Relaxed surfaces of Cu2In6O5Br5 (Immm)

Miller indices refer to the conventional cell with roughly a = 4.0 Å, b = 3.6 Å, c = 105.6 Å. A slab's termination, or an adsorbate's site, needn't be the most stable one. Unless it was free, the lattice is the bulk crystal's, which may come from another functional.

A (001) slab (10 Br, 4 Cu, 12 In and 10 O atoms), relaxed in r2SCAN with the first 26 atoms held:
36
Lattice="3.6379 0 0 0 4.0492 0 0 0 64.0182" pbc="T T F"
Br 0 0 13.084
Br 1.819 2.025 16.167
In 0 2.025 18.125
O 0 0 18.799
O 1.819 2.025 19.45
In 1.819 0 20.121
Br 0 0 22.082
Br 1.819 2.025 25.161
In 0 2.025 27.118
O 0 0 27.798
O 1.819 2.025 28.448
In 1.819 0 29.113
Br 0 0 31.092
In 1.819 2.025 34.484
Cu 0 0 34.882
Cu 1.819 0 36.508
Cu 0 2.025 36.508
Cu 0 0 38.134
In 1.819 2.025 38.532
Br 0 0 41.923
In 1.819 0 43.903
O 1.819 2.025 44.567
O 0 0 45.218
In 0 2.025 45.898
Br 1.819 2.025 47.854
Br 0 0 50.934
Br 1.819 2.025 7.173
In 0 2.025 9.13
O 0 0 9.803
O 1.819 2.025 10.453
In 1.819 0 11.125
In 1.819 0 52.894
O 1.819 2.025 53.566
O 0 0 54.216
In 0 2.025 54.89
Br 1.819 2.025 56.847
